Relaxed structures: Pnma Ni2Ge(001) on P3121 GaPO4(10-10)

3 cells of Ni2Ge(001) on 1 of GaPO4(10-10), with [100] along [1-210]; the film is strained by −2.9% and −4.2% in the plane and +3.8% along its normal. The learned potential PET-MAD placed the film on the substrate, for up to three pairs of terminations. DFT then relaxed up to 6 Å on each side of the interface, with the rest of the substrate held and the rest of the film rigid, and the same atoms of each slab alone.

The interface (15 Ga, 24 Ge, 48 Ni, 60 O and 15 P atoms), relaxed in r2SCAN+rVV10:
162
Lattice="4.8423 0 0 0 11.0317 0 0 0 51.84" pbc="T T F"
O 4.493 2.232 6.635
O 2.364 1.399 7.769
P 3.863 1.833 7.878
O 4.492 0.606 8.668
Ga 1.389 0.32 8.751
O 3.915 2.981 8.987
O 3.604 8.827 8.952
O 1.82 10.299 10.101
P 2.81 9.055 10.155
O 1.912 7.865 10.58
Ga 3.429 2.827 10.665
O 1.737 2.086 10.828
O 3.676 9.445 11.44
O 3.671 4.29 11.645
O 4.412 1.424 11.859
O 4.296 6.685 11.966
Ga 1.127 7.382 12.107
P 1.09 1.75 12.183
Ga 3.424 10.819 12.532
P 3.524 5.516 12.557
O 2.058 5.906 12.74
O 1.767 0.549 12.83
O 1.188 2.978 13.073
O 1.146 8.8 13.291
O 4.077 5.123 13.939
O 4.194 10.399 14.13
Ga 0.229 3.677 14.463
P 0.236 9.193 14.463
O 4.194 7.987 14.796
O 4.077 2.231 14.987
O 1.139 9.586 15.636
O 1.246 4.31 15.832
O 2.047 1.446 16.16
O 1.823 6.722 16.165
P 3.514 1.839 16.356
Ga 3.517 7.354 16.362
Ga 1.096 0 16.759
P 1.093 5.516 16.764
O 4.245 0.633 16.955
O 4.468 5.908 16.961
O 3.668 3.044 17.288
O 3.561 8.8 17.485
O 1.656 5.123 18.133
O 1.773 10.399 18.324
Ga 2.65 3.677 18.657
P 2.657 9.193 18.657
O 1.773 7.987 18.99
O 1.656 2.231 19.181
O 3.561 9.586 19.829
O 3.668 4.31 20.026
O 4.468 1.446 20.353
O 4.245 6.722 20.359
P 1.093 1.839 20.549
Ga 1.096 7.354 20.555
Ga 3.517 0 20.952
P 3.514 5.516 20.958
O 1.823 0.633 21.149
O 2.047 5.908 21.154
O 1.246 3.044 21.482
O 1.139 8.8 21.678
O 4.077 5.123 22.326
O 4.194 10.399 22.517
Ga 0.229 3.677 22.85
P 0.236 9.193 22.85
O 4.194 7.987 23.184
O 4.077 2.231 23.374
O 1.122 9.575 24.048
O 1.237 4.34 24.199
O 1.737 6.805 24.289
O 2.066 1.383 24.51
P 3.521 1.795 24.74
Ga 3.378 7.516 24.74
P 1.11 5.62 25.018
Ga 1.154 10.992 25.25
O 4.297 0.618 25.322
O 4.42 5.913 25.287
O 3.621 2.986 25.692
O 3.376 8.667 26.07
O 1.809 5.386 26.351
Ga 3.43 4.571 26.487
O 1.984 10.617 26.792
P 2.652 9.308 27.325
O 1.562 8.399 27.85
O 4.352 4.535 27.968
O 3.758 9.681 28.295
O 4.26 6.939 28.614
P 3.935 5.54 29.112
Ga 0.181 8.548 29.273
O 2.46 5.338 29.388
O 4.79 5.079 30.293
Ni 1.649 5.275 31.134
Ni 1.414 8.829 31.273
Ge 2.658 10.737 31.293
Ni 1.432 1.613 31.384
Ni 3.995 8.943 31.688
Ni 3.984 1.495 31.813
Ni 3.979 5.217 32.001
Ge 2.702 3.338 32.233
Ge 2.722 7.128 32.209
Ni 0.617 10.749 32.636
Ni 0.475 7.097 32.841
Ni 0.472 3.358 32.889
Ni 2.189 9.019 33.64
Ni 2.127 1.46 33.724
Ni 2.127 5.241 33.665
Ge 4.66 8.99 34.008
Ge 4.63 1.464 34.05
Ge 4.686 5.235 34.199
Ni 3.405 3.353 34.83
Ni 3.41 7.123 34.817
Ni 3.408 10.734 34.967
Ni 0.977 10.728 35.285
Ni 0.981 3.387 35.418
Ni 0.983 7.064 35.386
Ge 2.235 1.541 36.105
Ge 2.261 5.23 36.078
Ge 2.237 8.903 36.085
Ni 4.547 1.527 36.528
Ni 4.548 8.902 36.518
Ni 4.522 5.223 36.568
Ni 2.866 3.387 37.418
Ni 2.866 7.064 37.418
Ni 2.866 10.741 37.418
Ge 0.313 3.377 37.841
Ge 0.313 7.054 37.841
Ge 0.313 10.731 37.841
Ni 1.562 1.546 38.562
Ni 1.562 5.224 38.562
Ni 1.562 8.901 38.562
Ni 3.984 1.546 39.116
Ni 3.984 5.223 39.116
Ni 3.984 8.9 39.116
Ge 2.736 3.377 39.839
Ge 2.736 7.054 39.839
Ge 2.736 10.731 39.839
Ni 0.452 3.382 40.237
Ni 0.452 7.059 40.237
Ni 0.452 10.736 40.237
Ni 2.088 1.539 41.16
Ni 2.088 5.216 41.16
Ni 2.088 8.893 41.16
Ge 4.622 1.542 41.546
Ge 4.622 5.219 41.546
Ge 4.622 8.897 41.546
Ni 3.382 3.38 42.301
Ni 3.382 7.057 42.301
Ni 3.382 10.734 42.301
Ni 0.966 3.38 42.732
Ni 0.966 7.058 42.732
Ni 0.966 10.735 42.732
Ge 2.13 1.541 43.645
Ge 2.13 5.218 43.645
Ge 2.13 8.895 43.645
Ni 4.473 1.541 43.968
Ni 4.473 5.219 43.968
Ni 4.473 8.896 43.968
Ni 2.908 3.38 44.802
Ni 2.908 7.057 44.802
Ni 2.908 10.735 44.802
Ge 0.482 3.38 45.224
Ge 0.482 7.057 45.224
Ge 0.482 10.734 45.224

The strained slab of Pnma Ni2Ge(001) alone (24 Ge and 48 Ni atoms), relaxed in r2SCAN+rVV10:
72
Lattice="4.8423 0 0 0 11.0317 0 0 0 28" pbc="T T F"
Ni 1.403 1.57 7.162
Ni 1.412 5.218 7.192
Ni 1.403 8.866 7.162
Ni 3.98 1.535 7.627
Ni 3.986 5.218 7.641
Ni 3.98 8.9 7.627
Ge 2.665 10.734 7.573
Ge 2.68 3.38 7.791
Ge 2.68 7.055 7.791
Ni 0.514 10.734 8.537
Ni 0.472 3.376 8.588
Ni 0.472 7.06 8.588
Ni 2.144 1.508 9.475
Ni 2.132 5.218 9.496
Ni 2.144 8.927 9.475
Ge 4.648 1.519 9.869
Ge 4.642 5.218 9.892
Ge 4.648 8.917 9.869
Ni 3.408 3.366 10.642
Ni 3.408 7.07 10.642
Ni 3.416 10.733 10.69
Ni 0.983 3.376 11.138
Ni 0.983 7.057 11.138
Ni 0.988 10.733 11.119
Ge 2.256 1.542 11.876
Ge 2.257 5.219 11.88
Ge 2.255 8.896 11.876
Ni 4.558 1.536 12.324
Ni 4.551 5.214 12.33
Ni 4.558 8.892 12.324
Ni 2.896 3.383 13.198
Ni 2.896 7.06 13.198
Ni 2.896 10.738 13.198
Ge 0.343 3.373 13.621
Ge 0.343 7.05 13.621
Ge 0.343 10.727 13.621
Ni 1.592 1.542 14.342
Ni 1.592 5.22 14.342
Ni 1.592 8.897 14.342
Ni 4.014 1.542 14.896
Ni 4.014 5.219 14.896
Ni 4.014 8.896 14.896
Ge 2.766 3.373 15.618
Ge 2.766 7.05 15.618
Ge 2.766 10.727 15.618
Ni 0.482 3.378 16.017
Ni 0.482 7.055 16.017
Ni 0.482 10.732 16.017
Ni 2.118 1.535 16.939
Ni 2.118 5.212 16.939
Ni 2.118 8.889 16.939
Ge 4.652 1.538 17.325
Ge 4.652 5.215 17.325
Ge 4.652 8.893 17.325
Ni 3.412 3.375 18.081
Ni 3.412 7.053 18.081
Ni 3.412 10.73 18.081
Ni 0.995 3.376 18.512
Ni 0.995 7.054 18.512
Ni 0.995 10.731 18.512
Ge 2.159 1.537 19.425
Ge 2.159 5.214 19.425
Ge 2.159 8.891 19.425
Ni 4.503 1.537 19.748
Ni 4.503 5.215 19.748
Ni 4.503 8.892 19.748
Ni 2.938 3.376 20.581
Ni 2.938 7.053 20.581
Ni 2.938 10.731 20.581
Ge 0.512 3.376 21.003
Ge 0.512 7.053 21.003
Ge 0.512 10.73 21.003

The interface (15 Ga, 24 Ge, 48 Ni, 60 O and 15 P atoms), relaxed in r2SCAN+rVV10:
162
Lattice="4.8423 0 0 0 11.0317 0 0 0 51.84" pbc="T T F"
O 4.493 2.232 6.62
O 2.364 1.399 7.754
P 3.863 1.833 7.864
Ga 1.389 0.32 8.736
O 4.492 0.606 8.653
O 3.604 8.827 8.937
O 3.915 2.981 8.972
P 2.81 9.055 10.14
O 1.82 10.299 10.086
Ga 3.429 2.827 10.65
O 1.912 7.865 10.566
O 1.737 2.086 10.813
O 3.676 9.445 11.425
O 3.671 4.29 11.63
O 4.412 1.424 11.844
O 4.296 6.685 11.951
Ga 1.127 7.382 12.092
P 1.09 1.75 12.169
P 3.524 5.516 12.542
Ga 3.424 10.819 12.517
O 2.058 5.906 12.726
O 1.767 0.549 12.815
O 1.188 2.978 13.059
O 1.146 8.8 13.276
O 4.077 5.123 13.925
O 4.194 10.399 14.115
Ga 0.229 3.677 14.448
P 0.236 9.193 14.448
O 4.194 7.987 14.782
O 4.077 2.231 14.973
O 1.139 9.586 15.621
O 1.246 4.31 15.817
O 2.047 1.446 16.145
O 1.823 6.722 16.15
P 3.514 1.839 16.341
Ga 3.517 7.354 16.347
Ga 1.096 0 16.744
P 1.093 5.516 16.75
O 4.245 0.633 16.94
O 4.468 5.908 16.946
O 3.668 3.044 17.273
O 3.561 8.8 17.47
O 1.656 5.123 18.118
O 1.773 10.399 18.309
Ga 2.65 3.677 18.642
P 2.657 9.193 18.642
O 1.773 7.987 18.975
O 1.656 2.231 19.166
O 3.561 9.586 19.814
O 3.668 4.31 20.011
O 4.468 1.446 20.338
O 4.245 6.722 20.344
P 1.093 1.839 20.535
Ga 1.096 7.354 20.54
Ga 3.517 0 20.937
P 3.514 5.516 20.943
O 1.823 0.633 21.134
O 2.047 5.908 21.14
O 1.246 3.044 21.467
O 1.139 8.8 21.663
O 4.077 5.123 22.312
O 4.194 10.399 22.503
Ga 0.229 3.677 22.836
P 0.236 9.193 22.836
O 4.194 7.987 23.169
O 4.077 2.231 23.36
O 1.155 9.582 24.003
O 1.248 4.438 24.132
O 1.748 6.878 24.489
O 2.088 1.397 24.585
P 3.555 1.793 24.742
Ga 3.414 7.616 24.778
P 1.094 5.631 25.067
O 4.335 0.623 25.316
O 4.396 5.92 25.337
Ga 1.171 10.946 25.26
O 3.726 2.998 25.683
O 3.736 8.883 25.96
Ga 3.417 4.569 26.442
O 1.721 5.239 26.404
O 1.947 10.453 26.779
P 2.947 9.358 27.284
O 2.103 8.109 27.663
O 4.054 4.493 28.079
O 3.873 9.855 28.312
O 4.773 6.841 28.626
P 4.025 5.633 29.132
Ga 1.47 7.724 29.374
O 2.574 5.933 29.538
O 4.788 4.973 30.323
Ni 1.734 5.166 31.407
Ni 1.486 8.715 31.479
Ni 1.489 1.322 31.642
Ge 3.997 8.742 31.629
Ge 3.979 1.336 31.73
Ge 3.948 4.992 32.025
Ni 2.779 3.129 32.711
Ni 2.837 6.951 32.726
Ni 2.771 10.52 32.705
Ni 0.321 10.519 32.874
Ni 0.35 3.177 33.024
Ni 0.374 6.843 33.047
Ge 1.637 5.013 33.808
Ge 1.594 1.307 33.937
Ge 1.607 8.718 33.881
Ni 3.971 8.719 34.247
Ni 3.956 1.287 34.283
Ni 3.98 5.004 34.386
Ni 2.269 3.187 35.197
Ni 2.268 6.841 35.187
Ni 2.305 10.512 35.223
Ge 4.575 3.143 35.607
Ge 4.569 6.875 35.6
Ge 4.592 10.513 35.606
Ni 0.986 8.683 36.347
Ni 0.984 1.32 36.355
Ni 0.965 5.012 36.352
Ni 3.406 1.332 36.88
Ni 3.394 5.006 36.908
Ni 3.407 8.678 36.881
Ge 2.146 3.17 37.629
Ge 2.146 6.848 37.629
Ge 2.146 10.525 37.629
Ni 4.7 3.159 38.052
Ni 4.7 6.837 38.052
Ni 4.7 10.514 38.052
Ni 1.513 1.336 38.929
Ni 1.513 5.013 38.929
Ni 1.513 8.69 38.929
Ge 4.066 1.326 39.352
Ge 4.066 5.003 39.352
Ge 4.066 8.68 39.352
Ni 2.817 3.173 40.073
Ni 2.817 6.85 40.073
Ni 2.817 10.527 40.073
Ni 0.409 3.169 40.578
Ni 0.409 6.846 40.578
Ni 0.409 10.524 40.578
Ge 1.633 1.331 41.377
Ge 1.633 5.008 41.377
Ge 1.633 8.685 41.377
Ni 3.926 1.332 41.728
Ni 3.926 5.009 41.728
Ni 3.926 8.687 41.728
Ni 2.288 3.17 42.682
Ni 2.288 6.847 42.682
Ni 2.288 10.524 42.682
Ge 4.651 3.171 42.998
Ge 4.651 6.848 42.998
Ge 4.651 10.525 42.998
Ni 1.037 1.333 43.997
Ni 1.037 5.01 43.997
Ni 1.037 8.687 43.997
Ni 3.435 1.333 44.209
Ni 3.435 5.01 44.209
Ni 3.435 8.688 44.209
Ge 2.257 3.172 45.195
Ge 2.257 6.849 45.195
Ge 2.257 10.526 45.195
Ni 4.721 3.172 45.282
Ni 4.721 6.849 45.282
Ni 4.721 10.527 45.282

The strained slab of Pnma Ni2Ge(001) alone (24 Ge and 48 Ni atoms), relaxed in r2SCAN+rVV10:
72
Lattice="4.8423 0 0 0 11.0317 0 0 0 26.88" pbc="T T F"
Ni 1.451 1.315 6.608
Ni 1.451 4.993 6.608
Ni 1.451 8.67 6.608
Ge 3.923 1.316 6.67
Ge 3.923 4.993 6.67
Ge 3.923 8.67 6.671
Ni 2.727 3.154 7.674
Ni 2.727 6.832 7.675
Ni 2.727 10.509 7.675
Ni 0.281 3.154 7.853
Ni 0.281 6.832 7.854
Ni 0.282 10.509 7.854
Ge 1.548 1.316 8.891
Ge 1.548 4.992 8.891
Ge 1.548 8.67 8.891
Ni 3.924 1.316 9.21
Ni 3.924 4.992 9.21
Ni 3.924 8.67 9.21
Ni 2.269 3.154 10.173
Ni 2.269 6.831 10.173
Ni 2.269 10.509 10.173
Ge 4.556 3.154 10.543
Ge 4.556 6.831 10.543
Ge 4.556 10.508 10.543
Ni 0.948 1.315 11.307
Ni 0.948 4.992 11.307
Ni 0.948 8.669 11.307
Ni 3.38 1.314 11.832
Ni 3.38 4.991 11.832
Ni 3.38 8.668 11.832
Ge 2.119 3.156 12.584
Ge 2.119 6.833 12.584
Ge 2.119 10.511 12.584
Ni 4.673 3.145 13.007
Ni 4.673 6.822 13.007
Ni 4.673 10.5 13.007
Ni 1.487 1.322 13.885
Ni 1.487 4.999 13.885
Ni 1.487 8.676 13.885
Ge 4.04 1.312 14.308
Ge 4.04 4.989 14.308
Ge 4.04 8.666 14.308
Ni 2.791 3.159 15.028
Ni 2.791 6.836 15.028
Ni 2.791 10.513 15.028
Ni 0.382 3.155 15.533
Ni 0.382 6.832 15.533
Ni 0.382 10.51 15.533
Ge 1.607 1.316 16.332
Ge 1.607 4.994 16.332
Ge 1.607 8.671 16.332
Ni 3.899 1.318 16.684
Ni 3.899 4.995 16.684
Ni 3.899 8.673 16.684
Ni 2.261 3.156 17.637
Ni 2.261 6.833 17.637
Ni 2.261 10.51 17.637
Ge 4.624 3.156 17.953
Ge 4.624 6.834 17.953
Ge 4.624 10.511 17.953
Ni 1.01 1.319 18.952
Ni 1.01 4.996 18.952
Ni 1.01 8.673 18.952
Ni 3.408 1.319 19.164
Ni 3.408 4.996 19.164
Ni 3.408 8.673 19.164
Ge 2.23 3.158 20.15
Ge 2.23 6.835 20.15
Ge 2.23 10.512 20.15
Ni 4.694 3.158 20.237
Ni 4.694 6.835 20.237
Ni 4.694 10.512 20.237

The interface (15 Ga, 24 Ge, 48 Ni, 60 O and 15 P atoms), relaxed in r2SCAN+rVV10:
162
Lattice="4.8423 0 0 0 11.0317 0 0 0 51.84" pbc="T T F"
O 4.493 2.232 6.618
O 2.364 1.399 7.752
P 3.863 1.833 7.862
Ga 1.389 0.32 8.734
O 4.492 0.606 8.651
O 3.604 8.827 8.935
O 3.915 2.981 8.97
P 2.81 9.055 10.138
O 1.82 10.299 10.084
Ga 3.429 2.827 10.648
O 1.912 7.865 10.564
O 1.737 2.086 10.811
O 3.676 9.445 11.423
O 3.671 4.29 11.628
O 4.412 1.424 11.842
O 4.296 6.685 11.949
Ga 1.127 7.382 12.09
P 1.09 1.75 12.167
P 3.524 5.516 12.54
Ga 3.424 10.819 12.515
O 2.058 5.906 12.724
O 1.767 0.549 12.813
O 1.188 2.978 13.057
O 1.146 8.8 13.275
O 4.077 5.123 13.923
O 4.194 10.399 14.114
Ga 0.229 3.677 14.447
P 0.236 9.193 14.447
O 4.194 7.987 14.78
O 4.077 2.231 14.971
O 1.139 9.586 15.619
O 1.246 4.31 15.815
O 2.047 1.446 16.143
O 1.823 6.722 16.148
P 3.514 1.839 16.339
Ga 3.517 7.354 16.345
Ga 1.096 0 16.742
P 1.093 5.516 16.748
O 4.245 0.633 16.938
O 4.468 5.908 16.944
O 3.668 3.044 17.272
O 3.561 8.8 17.468
O 1.656 5.123 18.116
O 1.773 10.399 18.307
Ga 2.65 3.677 18.64
P 2.657 9.193 18.64
O 1.773 7.987 18.973
O 1.656 2.231 19.164
O 3.561 9.586 19.812
O 3.668 4.31 20.009
O 4.468 1.446 20.336
O 4.245 6.722 20.342
P 1.093 1.839 20.533
Ga 1.096 7.354 20.538
Ga 3.517 0 20.936
P 3.514 5.516 20.941
O 1.823 0.633 21.132
O 2.047 5.908 21.137
O 1.246 3.044 21.465
O 1.139 8.8 21.662
O 4.077 5.123 22.31
O 4.194 10.399 22.501
Ga 0.229 3.677 22.834
P 0.236 9.193 22.834
O 4.194 7.987 23.167
O 4.077 2.231 23.358
O 1.15 9.582 24.006
O 1.251 4.434 24.129
O 1.76 6.875 24.469
O 2.071 1.407 24.558
P 3.54 1.79 24.73
Ga 3.419 7.621 24.784
P 1.109 5.633 25.058
Ga 1.155 10.963 25.243
O 4.307 0.609 25.298
O 4.413 5.925 25.338
O 3.713 2.985 25.68
O 3.694 8.881 25.988
Ga 3.436 4.56 26.44
O 1.749 5.248 26.389
O 1.939 10.509 26.769
P 2.879 9.372 27.29
O 1.977 8.16 27.637
O 4.127 4.456 28.061
O 3.786 9.828 28.358
O 4.724 6.81 28.689
P 3.922 5.603 29.09
O 2.443 5.907 29.243
Ga 1.462 7.627 29.345
O 4.435 4.946 30.421
Ge 3.584 8.646 31.323
Ge 3.459 1.132 31.377
Ni 1.2 8.534 31.506
Ge 3.121 4.814 31.771
Ni 1.05 1.134 31.878
Ni 0.926 4.851 32.038
Ni 2.638 6.824 32.739
Ni 2.629 10.353 32.712
Ni 2.587 2.877 32.792
Ge 0.272 6.818 33.021
Ge 0.289 10.297 32.968
Ge 0.254 2.931 33.127
Ni 3.929 1.086 33.944
Ni 3.992 4.873 33.928
Ni 3.873 8.566 34.007
Ni 1.447 8.54 34.222
Ni 1.51 1.142 34.419
Ni 1.55 4.841 34.47
Ge 2.773 2.981 35.189
Ge 2.742 6.726 35.163
Ge 2.727 10.326 35.183
Ni 0.229 2.988 35.583
Ni 0.238 6.712 35.553
Ni 0.23 10.33 35.552
Ni 3.408 4.858 36.442
Ni 3.415 1.14 36.473
Ni 3.439 8.513 36.514
Ge 0.859 1.149 36.887
Ge 0.849 4.846 36.889
Ge 0.881 8.518 36.892
Ni 2.112 2.999 37.626
Ni 2.112 6.676 37.626
Ni 2.112 10.353 37.626
Ni 4.532 2.999 38.178
Ni 4.532 6.676 38.178
Ni 4.532 10.354 38.178
Ge 3.283 1.167 38.901
Ge 3.283 4.845 38.901
Ge 3.283 8.522 38.901
Ni 0.995 1.156 39.324
Ni 0.995 4.834 39.324
Ni 0.995 8.511 39.324
Ni 2.651 3.01 40.201
Ni 2.651 6.687 40.201
Ni 2.651 10.365 40.201
Ge 0.339 3 40.62
Ge 0.339 6.677 40.62
Ge 0.339 10.354 40.62
Ni 3.931 1.166 41.39
Ni 3.931 4.843 41.39
Ni 3.931 8.52 41.39
Ni 1.509 1.164 41.843
Ni 1.509 4.841 41.843
Ni 1.509 8.519 41.843
Ge 2.744 3.003 42.626
Ge 2.744 6.68 42.626
Ge 2.744 10.357 42.626
Ni 0.219 3.003 43.006
Ni 0.219 6.68 43.006
Ni 0.219 10.357 43.006
Ni 3.385 1.165 43.932
Ni 3.385 4.842 43.932
Ni 3.385 8.519 43.932
Ge 0.754 1.165 44.722
Ge 0.754 4.842 44.722
Ge 0.754 8.52 44.722
Ni 2.044 3.004 44.866
Ni 2.044 6.681 44.866
Ni 2.044 10.358 44.866
Ni 4.33 3.006 45.315
Ni 4.33 6.683 45.315
Ni 4.33 10.361 45.315

The strained slab of Pnma Ni2Ge(001) alone (24 Ge and 48 Ni atoms), relaxed in r2SCAN+rVV10:
72
Lattice="4.8423 0 0 0 11.0317 0 0 0 26.88" pbc="T T F"
Ge 3.42 1.152 6.469
Ge 3.42 4.83 6.47
Ge 3.42 8.507 6.469
Ni 1.036 1.152 6.924
Ni 1.036 4.829 6.924
Ni 1.036 8.507 6.923
Ni 2.584 2.991 7.778
Ni 2.584 6.668 7.778
Ni 2.584 10.345 7.777
Ge 0.256 2.991 8.081
Ge 0.257 6.668 8.082
Ge 0.257 10.345 8.081
Ni 3.911 1.152 8.955
Ni 3.911 4.829 8.955
Ni 3.91 8.507 8.956
Ni 1.495 1.152 9.44
Ni 1.495 4.829 9.44
Ni 1.495 8.506 9.439
Ge 2.747 2.99 10.2
Ge 2.747 6.668 10.2
Ge 2.747 10.345 10.2
Ni 0.219 2.99 10.581
Ni 0.219 6.668 10.581
Ni 0.219 10.345 10.581
Ni 3.41 1.152 11.496
Ni 3.41 4.829 11.496
Ni 3.41 8.506 11.496
Ge 0.852 1.152 11.913
Ge 0.851 4.829 11.913
Ge 0.852 8.506 11.913
Ni 2.101 2.99 12.65
Ni 2.101 6.667 12.65
Ni 2.101 10.344 12.65
Ni 4.522 2.99 13.203
Ni 4.522 6.667 13.203
Ni 4.522 10.344 13.203
Ge 3.273 1.158 13.926
Ge 3.273 4.835 13.926
Ge 3.273 8.512 13.926
Ni 0.984 1.147 14.348
Ni 0.984 4.824 14.348
Ni 0.984 8.502 14.348
Ni 2.64 3.001 15.226
Ni 2.64 6.678 15.226
Ni 2.64 10.355 15.226
Ge 0.329 2.991 15.645
Ge 0.329 6.668 15.645
Ge 0.329 10.345 15.645
Ni 3.921 1.157 16.415
Ni 3.921 4.834 16.415
Ni 3.921 8.511 16.415
Ni 1.498 1.155 16.868
Ni 1.498 4.832 16.868
Ni 1.498 8.509 16.868
Ge 2.733 2.993 17.65
Ge 2.733 6.67 17.65
Ge 2.733 10.348 17.65
Ni 0.208 2.993 18.03
Ni 0.208 6.67 18.03
Ni 0.208 10.348 18.03
Ni 3.375 1.155 18.957
Ni 3.375 4.832 18.957
Ni 3.375 8.51 18.957
Ge 0.744 1.156 19.747
Ge 0.744 4.833 19.747
Ge 0.744 8.51 19.747
Ni 2.034 2.994 19.89
Ni 2.034 6.672 19.89
Ni 2.034 10.349 19.89
Ni 4.319 2.997 20.34
Ni 4.319 6.674 20.34
Ni 4.319 10.351 20.34
